Relaxed structures: amorphous SiO2/HfO2 with an oxide layer of 50% Sr and 50% U

Each slab has the added oxide between SiO2 below and HfO2 above. Learned potentials melted, quenched and relaxed it. DFT then relaxed only its middle, for up to 12 steps.

A slab (Hf24O112Si24Sr4U4), relaxed in r2SCAN:
168
Lattice="10.5 0 0 0 10.5 0 0 0 30" pbc="T T F"
O 4.976 3.59 5.378
O 7.311 4.863 5.43
O 5.118 6.359 5.438
O 6.064 8.851 5.49
O 5.819 0.955 5.579
O 8.28 0.032 5.711
O 8.697 2.614 5.684
O 0.345 1.408 5.757
O 3.318 1.573 5.856
Si 5.746 4.946 5.894
Si 4.845 2.131 6.13
O 3.46 8.271 6.093
Si 6.719 10.214 6.115
Si 8.514 4.124 6.242
O 9.864 5.05 6.188
Si 5.002 7.804 6.168
Si 9.296 1.217 6.26
Si 1.825 1.175 6.434
O 1.703 10.051 6.44
O 1.164 7.209 6.645
Si 2.095 8.552 6.92
Si 0.31 5.913 7.219
O 5.679 4.941 7.527
O 5.481 2.404 7.64
O 1.847 2.175 7.722
O 7.958 3.794 7.738
O 5.318 7.782 7.768
O 6.62 9.999 7.752
O 9.252 0.925 7.89
O 1.253 4.799 7.952
Si 6.4 3.652 8.211
O 9.771 6.56 8.245
O 2.117 8.838 8.518
Si 1.799 3.466 8.701
Si 5.643 9.071 8.701
O 8.858 8.914 8.919
O 4.357 10.012 9.019
Si 8.777 0.042 9.165
O 3.315 3.533 9.415
Si 9.416 7.512 9.475
Si 2.857 9.78 9.603
O 6.596 3.944 9.775
O 2.122 0.689 9.9
O 7.468 0.708 9.898
O 0.863 2.994 9.996
O 9.979 0.144 10.244
O 6.086 8.521 10.153
O 8.271 6.733 10.31
O 0.182 7.692 10.479
O 5.202 1.768 10.689
Si 4.065 2.927 10.796
Si 1.545 1.798 10.921
O 2.779 9.017 10.981
Si 6.752 1.113 11.351
Si 6.417 4.033 11.365
O 4.823 4.172 11.596
O 2.809 2.434 11.708
Si 9.834 0.192 11.849
Si 5.904 8.707 11.78
Si 8.063 6.635 11.908
O 7.039 2.668 12.018
O 0.498 1.363 12.113
O 7.377 5.146 12.12
Si 0.235 7.778 12.106
O 6.038 10.298 12.056
O 8.42 0.786 12.274
O 7.129 7.832 12.417
O 4.555 8.074 12.436
Si 2.989 8.608 12.528
O 10.251 9.285 12.537
O 9.565 6.694 12.59
O 1.723 7.5 12.689
Sr 9.36 3.193 12.856
O 2.804 9.751 13.596
O 6.24 0.807 14.827
O 3.969 2.415 14.917
O 9.944 3.007 14.999
U 4.153 0.481 15.052
O 8.196 6.894 15.432
O 4.871 9.339 15.684
Sr 6.108 3.329 15.824
O 8.52 9.679 16.004
O 2.589 0.588 16.226
Sr 0.585 9.756 16.323
O 7.917 1.824 16.655
U 6.91 10.325 16.67
O 8.079 4.652 16.779
U 9.482 3.018 16.95
Sr 2.711 3.016 17.095
O 5.348 0.989 17.225
U 8.337 6.741 17.239
O 0.168 1.338 17.426
O 0.398 4.368 17.408
O 4.803 4.37 17.369
O 10.125 7.809 17.424
O 6.661 8.19 17.492
O 7.037 10.338 18.855
O 6.787 6.141 18.962
O 1.52 9.738 19.017
O 9.336 2.958 19.134
O 4.05 2.651 19.183
O 6.619 2.844 19.162
Hf 5.373 4.519 19.229
O 9.313 6.23 19.159
O 1.4 6.308 19.245
O 4.228 6.419 19.186
O 4.438 9.736 19.221
O 1.395 2.818 19.308
Hf 5.506 7.963 19.276
O 9.55 9.8 19.27
Hf 0.341 0.963 19.492
Hf 5.48 1.129 19.48
Hf 0.289 8.068 19.504
Hf 0.344 4.59 19.595
O 7.006 8.138 20.617
Hf 7.996 2.862 20.726
Hf 2.891 6.329 20.723
Hf 2.961 9.748 20.669
Hf 8.136 9.911 20.673
Hf 2.84 2.78 20.777
Hf 8.023 6.261 20.755
O 1.776 0.946 20.927
O 6.939 1.079 20.999
O 1.744 4.575 21.046
O 6.939 4.59 20.973
O 1.768 8.095 20.956
O 9.505 1.129 21.098
O 4.238 4.53 21.052
O 9.512 7.994 21.139
O 4.272 1.038 21.169
O 9.492 4.588 21.16
O 4.304 8.035 21.162
O 3.127 2.81 22.828
O 8.378 2.806 22.827
O 3.13 6.303 22.822
O 8.377 6.308 22.823
O 3.127 9.819 22.82
O 8.376 9.818 22.819
O 0.403 2.808 23.026
O 5.653 2.805 23.016
O 0.4 6.305 23.02
O 5.651 6.301 23.023
O 0.4 9.809 23.016
O 5.649 9.804 23.02
Hf 4.534 1.055 23.308
Hf 9.784 1.058 23.311
Hf 4.534 4.551 23.314
Hf 9.786 4.555 23.314
Hf 4.54 8.053 23.31
Hf 9.787 8.058 23.306
Hf 1.871 2.806 24.414
Hf 7.118 2.802 24.409
Hf 1.872 6.305 24.405
Hf 7.122 6.302 24.408
Hf 1.871 9.81 24.404
Hf 7.122 9.807 24.405
O 0.718 1.055 24.837
O 3.16 1.058 24.782
O 5.967 1.055 24.834
O 8.409 1.054 24.783
O 0.722 4.559 24.84
O 3.162 4.557 24.786
O 5.97 4.551 24.838
O 8.41 4.557 24.782
O 0.725 8.058 24.828
O 3.164 8.059 24.775
O 5.975 8.053 24.834
O 8.414 8.059 24.776

A slab (Hf24O112Si24Sr4U4), relaxed in r2SCAN:
168
Lattice="10.5 0 0 0 10.5 0 0 0 31" pbc="T T F"
O 4.485 0.013 5.321
O 4.401 7.62 5.383
O 4.502 2.638 5.867
Si 3.951 9.093 5.92
O 2.312 8.982 5.961
O 3.802 5.15 6.063
Si 5.057 1.201 6.318
O 6.688 1.162 6.483
O 2.048 3.235 6.695
Si 3.596 3.694 6.711
Si 4.222 6.594 6.664
O 0.42 6.954 7.098
Si 1.615 8.083 7.17
O 10.227 4.294 7.32
O 8.996 0.065 7.37
O 5.656 6.439 7.407
O 4.698 9.013 7.383
O 8.428 6.353 7.596
O 2.917 7.122 7.579
Si 7.608 0.792 7.799
O 4.47 0.941 7.835
Si 0.862 3.185 7.795
Si 9.959 5.845 7.837
O 0.477 1.61 7.978
O 0.916 9.347 7.971
Si 10.395 0.1 8.232
O 4.059 3.789 8.259
Si 6.963 6.134 8.299
Si 5.059 10.08 8.531
O 6.933 4.547 8.589
O 8.03 2.126 8.67
O 6.671 10.283 8.698
O 1.39 3.783 9.222
Si 7.108 3.201 9.424
O 10.256 5.837 9.427
O 5.73 2.411 9.623
O 6.954 6.984 9.665
O 4.044 9.761 9.723
O 9.94 0.065 9.794
Si 4.276 3.137 9.777
Si 0.86 4.968 10.246
O 3.373 1.817 10.321
Si 3.365 0.269 10.766
O 1.974 6.005 10.785
O 7.691 3.487 10.914
O 8.486 8.758 11.015
O 4.337 4.075 11.058
Si 7.237 7.712 11.089
Si 9.091 10.235 11.111
O 1.869 10.376 11.194
O 5.904 8.604 11.328
O 7.945 0.845 11.406
O 0.092 4.213 11.451
Si 7.702 2.314 12.068
O 3.51 7.865 12.098
O 4.263 10.484 12.126
Si 2.229 6.798 12.216
O 7.522 6.727 12.305
Si 4.722 8.9 12.376
O 10.085 10.223 12.43
Si 1.084 0.348 12.54
O 1.042 1.993 12.474
Si 0.018 3.252 12.735
Sr 5.876 5.066 12.722
O 0.938 7.451 12.826
O 6.4 2.457 12.978
O 9.016 2.66 12.976
Sr 3.841 2.4 13.066
O 2.856 5.577 13.142
O 1.938 0.052 13.882
Sr 9.362 7.757 13.86
O 5.368 8.835 13.855
O 0.439 4.039 14.043
Si 3.263 5.555 14.714
O 4.556 6.547 14.726
O 3.943 4.093 14.918
O 6.848 4.535 15.046
Si 5.5 7.815 15.116
O 10.261 0.797 15.3
O 4.569 1.728 15.377
Sr 7.152 2.029 15.365
O 7.01 7.259 15.412
O 7.96 10.121 15.524
O 2.066 5.739 15.757
O 9.722 6.173 15.905
U 1.443 0.433 16.008
Hf 0.407 4.464 15.974
O 1.842 2.7 16.088
O 8.993 3.745 16.327
O 4.873 8.5 16.43
O 10.481 8.693 16.352
U 7.675 5.326 16.553
U 3.82 2.826 16.779
O 3.023 0.503 16.957
U 9.027 10.118 17.099
O 5.661 3.013 17.322
O 0.366 0.459 17.748
O 6.044 6.011 17.676
O 8.402 1.423 17.8
Hf 10.467 7.147 17.787
O 0.58 5.081 17.933
O 7.322 9.098 18.014
Hf 5.754 7.946 18.092
O 8.653 6.174 18.228
O 3.834 4.498 18.334
O 9.626 8.691 18.846
O 1.977 2.917 18.854
O 7.378 3.863 18.885
O 1.614 7.108 18.966
Hf 2.049 4.948 19.29
O 4.48 1.792 19.406
Hf 5.363 3.708 19.513
O 2.367 10.086 19.491
O 4.516 8.333 19.572
O 6.944 0.36 19.663
Hf 8.186 2.03 19.769
Hf 2.515 1.425 20.036
O 6.981 7.378 19.993
Hf 8.045 5.457 20.089
Hf 8.081 9.203 20.147
Hf 2.397 8.368 20.405
O 3.386 6.154 20.741
O 9.172 0.493 20.802
O 9.088 3.546 20.814
O 6.07 5.193 20.835
O 6.454 2.541 20.918
O 9.551 6.334 20.891
Hf 5.562 0.646 21.061
O 1.271 4.55 21.089
Hf 5.192 7.182 21.171
O 3.999 3.576 21.377
O 0.912 8.858 21.532
O 1.228 1.772 21.573
O 3.665 0.795 21.75
O 6.35 9.321 21.655
O 8.899 8.61 21.933
O 3.632 8.335 22.2
Hf 10.487 3.359 22.305
Hf 2.71 5.06 22.49
Hf 10.182 6.96 22.724
Hf 10.108 10.288 22.668
Hf 5.415 3.382 22.822
O 6.238 1.282 22.921
O 6.166 7.011 22.895
O 1.693 6.652 23.066
Hf 2.597 1.561 23.301
O 9.786 4.986 23.347
O 9.745 1.818 23.443
Hf 7.459 8.604 23.382
O 1.844 3.489 23.473
O 1.311 0.116 23.604
O 7.266 3.693 23.639
O 4.478 5.113 23.575
O 0.225 8.527 23.852
Hf 2.316 8.685 23.856
O 8.401 10.284 24
O 4.313 2.304 24.125
O 8.522 7.026 24.088
Hf 5.352 0.369 24.538
Hf 8.034 1.942 24.559
Hf 5.12 6.826 24.598
O 3.433 10.418 24.556
O 5.918 8.897 24.708
Hf 8.159 5.069 24.773
O 3.366 7.558 25.1
O 6.505 5.827 25.572
O 6.592 1.25 25.729
O 8.757 3.413 25.678

A slab (Hf24O112Si24Sr4U4), relaxed in r2SCAN:
168
Lattice="10.5 0 0 0 10.5 0 0 0 30" pbc="T T F"
O 0.985 2.749 5.276
O 1.237 5.369 5.402
O 4.037 5.784 5.473
O 2.121 0.061 5.649
O 2.299 7.861 5.627
O 10.129 0.573 5.65
O 9.185 4.072 5.858
Si 1.067 1.28 5.985
O 7.373 2.01 6.037
Si 0.334 4.105 5.973
O 6.572 4.59 5.961
Si 2.515 6.272 5.95
O 6.233 7.219 6.021
O 8.583 8.67 5.955
Si 5.492 5.781 6.287
Si 7.741 3.559 6.489
Si 1.964 9.177 6.524
O 6.373 9.893 6.494
Si 9.562 9.841 6.563
Si 7.108 8.425 6.654
Si 7.122 0.737 7.053
O 0.416 9.106 7.075
O 8.574 0.166 7.58
O 1.441 1.63 7.554
O 0.587 4.054 7.573
O 2.531 6.176 7.568
O 5.068 5.57 7.848
O 2.905 9.26 7.851
O 7.752 3.458 8.145
O 3.155 3.699 8.118
O 7.347 8.009 8.213
O 6.284 1.317 8.309
Si 1.657 3.068 8.29
Si 3.575 5.255 8.402
Si 7.024 2.455 9.226
Si 3.043 9.713 9.454
O 1.059 2.912 9.72
Si 7.476 7.325 9.687
O 4.586 9.266 9.765
O 3.653 5.702 9.947
O 6.306 6.252 10.002
O 9.494 9.902 10.008
O 2.93 0.753 10.13
O 6.034 3.375 10.106
O 8.862 6.563 10.099
O 7.912 1.619 10.276
O 1.91 8.912 10.287
O 7.073 8.632 10.65
Si 4.947 6.058 10.876
Si 5.487 8.868 11.05
Si 0.551 2.933 11.211
O 0.744 6.785 11.199
Si 9.831 6 11.329
O 10.305 4.384 11.431
U 8.798 0.102 11.479
Si 3.057 1.49 11.619
O 4.817 7.486 11.631
Si 1.256 8.276 11.633
O 10.182 1.685 11.691
Si 5.568 3.374 11.664
O 4.466 2.225 11.767
O 1.982 2.698 11.986
O 5.031 4.871 11.953
O 10.44 9.04 12.288
O 5.428 9.888 12.265
O 6.712 3.135 12.737
O 2.951 0.365 12.789
O 9.148 6.276 12.751
O 2.38 8.188 12.789
O 7.984 0.929 13.08
O 7.996 8.92 13.387
Si 7.587 2.37 13.839
U 3.915 9.323 13.757
Sr 0.252 4.442 14.18
U 9.367 8.009 14.187
O 8.889 3.072 14.331
O 4.538 7.831 14.628
O 0.347 6.926 14.787
O 6.718 2.071 15.211
O 10.358 9.756 15.21
O 5.005 0.056 15.302
O 2.556 9.686 15.342
O 0.916 2.859 15.632
O 6.834 5.431 15.723
Si 6.269 0.759 16.139
O 8.817 7.585 16.133
Si 1.145 9.624 16.169
Sr 9.634 1.485 16.27
O 7.563 10.439 16.556
O 9.317 4.82 16.745
O 1.605 5.414 16.746
Hf 10.431 6.489 16.899
Sr 4.111 6.633 16.912
Hf 3.491 0.542 16.961
O 3.304 2.603 16.957
O 1.363 0.439 17.068
U 7.223 4.334 17.147
O 1.136 8.31 17.114
Hf 1.552 3.486 17.333
O 5.41 1.3 17.399
O 5.221 4.44 17.436
O 3.879 9.214 17.777
Sr 7.98 8.623 18.275
O 10.422 2.767 18.404
O 7.474 5.629 18.589
O 5.889 7.408 18.695
Hf 4.505 3.024 18.803
O 10.172 7.193 18.784
O 6.718 2.851 18.923
O 3.359 1.162 18.958
O 2.958 6.865 19.036
O 2.774 3.998 19.07
Hf 1.542 8.38 19.284
Hf 4.838 8.856 19.526
O 0.797 10.146 19.739
O 6.41 10.099 19.687
O 4.84 4.818 20.236
Hf 10.055 3.127 20.307
Hf 6.634 1.42 20.423
Hf 2.843 5.506 20.444
Hf 6.393 6.121 20.366
O 3.079 9.274 20.38
Hf 2.321 0.634 20.518
O 8.713 4.636 20.511
O 0.834 4.805 20.453
Hf 9.843 6.235 20.581
O 4.823 2.096 20.843
O 8.115 7.317 20.891
O 8.434 2.003 20.968
O 1.214 2.215 21.036
O 1.188 7.318 20.969
O 4.924 7.41 21.015
O 2.987 0.847 22.625
O 9.998 0.85 22.619
O 6.496 0.85 22.623
O 2.985 6.099 22.627
O 6.495 6.104 22.623
O 9.992 6.103 22.629
O 2.99 3.371 22.825
O 6.493 3.375 22.815
O 9.991 3.377 22.817
O 3 8.624 22.822
O 6.5 8.627 22.814
O 10.002 8.625 22.822
Hf 1.239 2.257 23.108
Hf 4.743 2.259 23.11
Hf 8.244 2.259 23.104
Hf 1.249 7.507 23.115
Hf 4.749 7.51 23.109
Hf 8.249 7.51 23.109
Hf 2.991 4.842 24.21
Hf 6.494 4.844 24.204
Hf 9.991 4.843 24.21
Hf 3 10.092 24.21
Hf 6.502 10.092 24.205
Hf 10.002 10.095 24.206
O 1.244 0.881 24.58
O 4.746 0.883 24.578
O 8.253 0.883 24.574
O 1.237 3.69 24.637
O 4.745 3.694 24.635
O 8.241 3.693 24.633
O 1.243 6.132 24.587
O 4.742 6.134 24.576
O 8.24 6.135 24.582
O 1.254 8.94 24.642
O 4.755 8.942 24.637
O 8.249 8.943 24.635

A slab (Hf24O112Si24Sr4U4), relaxed in r2SCAN:
168
Lattice="10.5 0 0 0 10.5 0 0 0 30" pbc="T T F"
O 5.09 1.649 5.395
O 2.459 2.173 5.41
O 3.092 10.142 5.377
O 7.808 2.2 5.66
O 2.63 7.328 5.684
Si 3.602 1.123 5.88
O 6.095 4.151 5.921
O 10.441 2.784 5.975
O 9.418 0.23 6.138
Si 6.279 2.517 6.111
O 2.141 4.635 6.068
O 0.182 6.115 6.13
Si 3.26 8.761 6.227
Si 1.507 3.139 6.307
Si 9.194 1.832 6.436
Si 1.749 6.162 6.46
O 4.846 8.746 6.451
O 8.343 5.433 6.567
O 9.32 8.074 6.694
Si 6.777 5.261 6.912
O 6.265 6.781 6.867
O 7.219 9.412 6.99
Si 9.443 6.507 7.066
Si 8.832 9.543 7.091
Si 6.088 8.315 7.357
O 3.617 1.126 7.511
O 6.202 2.205 7.71
O 2.619 8.9 7.705
O 1.699 2.822 7.902
O 8.988 1.961 8.061
O 1.749 6.509 8.068
O 6.53 4.688 8.411
Si 3.077 2.262 8.538
O 4.138 3.494 8.638
O 9.324 9.931 8.589
O 9.465 6.393 8.697
Si 5.746 3.326 8.788
Si 2.61 7.685 8.78
O 5.972 8.357 8.99
O 3.969 6.852 9.093
Si 9.607 2.359 9.562
O 10.019 3.971 9.636
O 2.991 1.571 9.99
Si 9.708 5.514 10.018
O 1.774 8.327 9.97
O 0.433 1.46 10.07
Si 5.048 7.564 10.074
O 6.019 2.744 10.239
Sr 8.064 10.259 10.544
O 8.611 2.119 10.78
O 0.425 6.102 10.918
O 5.908 6.525 10.938
Si 1.747 1.31 10.983
O 8.425 5.638 11.038
O 4.161 8.607 10.992
Si 2.548 8.804 11.271
O 2.04 10.305 11.667
Si 5.839 2.916 11.817
O 2.596 5.047 11.928
Si 7.032 5.798 11.874
O 1.76 2.465 12.161
O 4.299 3.14 12.187
Si 1.399 6.123 12.203
O 6.711 4.222 12.25
O 2.073 7.663 12.38
O 6.343 1.558 12.543
Si 2.852 3.612 12.674
O 8.649 9.743 12.808
Sr 9.278 3.579 12.963
O 7.152 6.546 13.274
O 4.59 10.149 13.438
O 0.649 5.594 13.52
Si 5.575 0.801 13.81
Si 8.547 0.066 14.127
O 9.211 1.557 14.142
O 2.739 3.8 14.28
Sr 2.742 9.073 14.358
O 6.917 0.158 14.659
O 4.982 1.941 14.76
O 5.236 4.808 14.899
O 0.279 8.246 14.956
O 7.967 4.761 15.341
Hf 1.461 5.135 15.431
U 6.568 6.135 15.367
O 5.341 7.672 15.433
O 1.562 0.495 15.506
O 0.081 3.494 15.501
O 2.695 6.753 15.525
O 9.19 10.126 15.612
Hf 10.281 1.521 15.965
Hf 4.176 3.293 15.956
O 7.863 7.694 16.045
O 10.334 6.064 16.409
U 10.084 8.171 16.623
O 4.046 9.402 16.579
U 6.492 9.488 16.687
O 2.488 4.132 16.877
Hf 9.181 4.247 17.009
O 3.658 1.721 17.122
Hf 3.719 7.355 17.126
Hf 2.512 0.143 17.201
O 8.92 2.313 17.169
O 5.527 3.247 17.484
O 5.074 5.89 17.499
O 1.667 8.691 17.46
O 5.988 0.454 17.776
O 0.682 0.911 17.909
O 8.262 9.415 17.86
O 5.87 8.209 18.038
O 2.278 6.301 18.189
O 7.756 4.779 18.368
O 0.038 4.214 18.461
O 10.126 7.861 18.628
Hf 4.692 1.929 18.938
Hf 1.889 4.517 19.047
Hf 5.87 4.644 18.95
O 3 0.666 19.291
O 3.599 8.141 19.334
O 3.722 3.647 19.353
Hf 1.611 7.75 19.508
O 9.23 0.417 19.777
Hf 1.094 0.912 19.838
O 7.9 7.543 19.801
U 8.657 9.16 19.948
Hf 5.425 7.971 20.04
O 6.213 2.84 20.072
Sr 8.882 3.265 20.126
O 1.017 2.774 20.409
O 1.28 6.042 20.433
O 5.872 6.103 20.415
O 0.887 9.487 20.436
O 6.475 9.631 20.465
O 4.825 0.932 22.114
O 10.076 0.937 22.102
O 4.821 4.426 22.116
O 10.071 4.432 22.102
O 4.822 7.922 22.115
O 10.073 7.934 22.104
O 2.105 0.931 22.298
O 7.354 0.929 22.307
O 2.101 4.436 22.3
O 7.348 4.427 22.316
O 2.103 7.934 22.3
O 7.351 7.929 22.311
Hf 0.988 2.683 22.581
Hf 6.237 2.677 22.602
Hf 0.987 6.184 22.584
Hf 6.237 6.178 22.602
Hf 0.988 9.683 22.584
Hf 6.24 9.679 22.598
Hf 3.571 0.93 23.695
Hf 8.829 0.93 23.693
Hf 3.57 4.431 23.696
Hf 8.829 4.428 23.694
Hf 3.57 7.93 23.696
Hf 8.827 7.93 23.694
O 2.424 2.682 24.111
O 4.867 2.677 24.075
O 7.681 2.677 24.127
O 10.124 2.683 24.059
O 2.424 6.184 24.115
O 4.867 6.175 24.075
O 7.683 6.181 24.124
O 10.123 6.181 24.06
O 2.424 9.682 24.118
O 4.866 9.679 24.065
O 7.681 9.681 24.124
O 10.122 9.685 24.059

A slab (Hf24O112Si24Sr4U4), relaxed in r2SCAN:
168
Lattice="10.5 0 0 0 10.5 0 0 0 30" pbc="T T F"
O 4.387 8.602 5.27
O 2.157 7.042 5.41
O 7.006 9.18 5.435
O 1.742 9.541 5.488
O 4.971 0.527 5.68
O 9.665 8.575 5.697
Si 2.89 8.423 5.845
Si 5.517 9.542 5.987
O 5.868 2.868 6.124
O 2.182 4.626 6.149
O 10.315 5.756 6.089
O 10.125 0.453 6.217
O 7.888 6.806 6.193
O 8.047 4.34 6.294
Si 8.16 8.385 6.268
Si 0.329 9.527 6.307
O 3.144 2.26 6.433
Si 1.388 6 6.387
Si 4.702 1.822 6.591
O 0.4 2.81 6.608
Si 8.85 5.644 6.758
Si 1.938 3.24 6.912
Si 7.188 3.207 7.016
Si 9.874 1.693 7.189
O 8.286 2.009 7.172
O 3.113 8.473 7.462
O 5.635 9.435 7.6
O 0.643 9.047 7.845
O 1.496 6.551 7.919
O 8.072 8.752 7.863
O 4.987 1.571 8.184
O 8.966 5.626 8.382
Si 1.843 8.073 8.386
O 1.97 3.516 8.497
O 6.578 3.609 8.486
O 10.328 1.296 8.674
Si 6.776 9.222 8.727
Si 5.477 2.647 9.328
O 7.231 0.032 9.535
O 6.404 8.026 9.728
O 9.646 3.613 9.879
Si 9.207 5.19 9.91
O 2.172 8.334 9.912
Si 2.39 3.238 10.033
Si 10.167 2.102 10.062
O 3.995 2.944 10.052
O 4.97 5.52 10.157
O 6.391 2.171 10.585
O 10.481 5.94 10.634
O 1.235 2.147 10.651
O 7.847 5.511 10.691
Si 7.435 0.936 10.857
O 9.034 1.372 10.988
O 2.127 4.436 11.08
U 6.036 6.554 11.176
Si 2.73 8.219 11.415
O 4.356 8.185 11.537
Si 1.168 5.59 11.685
O 2.158 6.817 11.995
O 6.944 0.199 12.186
O 2.24 9.39 12.381
O 6.677 7.882 12.557
O 6.023 5.228 13.002
O 0.544 5.154 13.141
U 5.478 9.462 13.196
O 8.628 6.015 13.283
O 4.513 0.549 13.504
Sr 1.045 2.089 13.569
Si 7.353 5.224 13.911
Si 10.068 6.19 14.023
O 0.213 7.651 13.995
O 7.673 3.627 14.148
Sr 5.245 2.779 14.308
Hf 1.782 8.843 14.291
O 3.941 8.318 14.485
O 2.748 3.518 14.64
O 1.294 0.072 14.785
O 6.528 9.471 14.825
O 9.836 2.319 15.032
Si 8.413 2.818 15.431
O 7.185 5.827 15.408
O 9.855 5.731 15.575
O 7.281 1.703 15.779
O 3.51 6.113 15.929
Si 3.765 7.727 16.045
O 2.289 8.405 16.317
Si 8.435 5.546 16.447
O 4.554 3.539 16.466
U 2.732 4.248 16.484
O 8.436 3.912 16.697
O 8.626 9.591 16.924
U 6.933 10.293 16.892
O 5.232 0.429 17.013
O 4.976 8.102 17.035
O 1.617 2.763 17.051
Sr 1.304 0.181 17.167
O 8.251 6.579 17.636
Sr 5.179 2.558 18.594
O 7.346 1.107 18.659
O 3.028 4.176 18.724
O 3.027 1.397 18.875
O 10.395 1.433 18.906
O 6.855 8.966 18.912
O 0.044 9.241 18.945
O 7.121 3.898 19.037
O 0.064 6.744 18.99
O 3.271 6.774 18.971
Hf 8.856 7.921 19.044
O 3.229 9.291 19.041
O 10.345 3.968 19.084
Hf 4.901 8.076 19.108
Hf 8.702 2.671 19.349
Hf 1.551 2.677 19.353
Hf 1.658 7.898 19.507
O 5.417 6.413 20.105
O 8.494 6.445 20.408
Hf 10.364 0.091 20.543
Hf 3.38 0.203 20.512
O 5.223 1.074 20.508
Hf 3.418 5.29 20.453
Hf 10.366 5.362 20.52
Hf 6.904 10.493 20.481
Hf 6.872 5.113 20.551
O 8.61 1.242 20.819
O 1.554 1.258 20.877
O 1.671 6.452 20.908
O 5.117 9.106 20.919
O 8.691 9.156 20.852
O 8.7 3.931 21.032
O 1.716 3.964 20.955
O 5.052 4.043 20.964
O 1.593 9.214 21.033
O 3.386 5.091 22.64
O 6.888 5.088 22.639
O 10.386 5.091 22.639
O 3.393 10.337 22.635
O 6.887 10.34 22.638
O 10.394 10.342 22.634
O 3.389 2.563 22.826
O 6.884 2.562 22.83
O 10.387 2.565 22.832
O 3.387 7.812 22.836
O 6.891 7.81 22.827
O 10.383 7.814 22.833
Hf 1.638 3.68 23.119
Hf 5.136 3.682 23.121
Hf 8.635 3.68 23.121
Hf 1.636 8.928 23.118
Hf 5.14 8.928 23.119
Hf 8.636 8.93 23.118
Hf 3.389 1.093 24.217
Hf 6.886 1.095 24.221
Hf 10.388 1.093 24.219
Hf 3.384 6.342 24.226
Hf 6.887 6.344 24.223
Hf 10.382 6.343 24.224
O 1.641 2.238 24.642
O 5.135 2.243 24.649
O 8.635 2.243 24.648
O 1.634 5.047 24.595
O 5.134 5.05 24.596
O 8.635 5.05 24.594
O 1.631 7.489 24.648
O 5.14 7.491 24.646
O 1.641 10.297 24.59
O 5.14 10.3 24.592
O 8.641 10.303 24.586
O 8.633 7.495 24.654
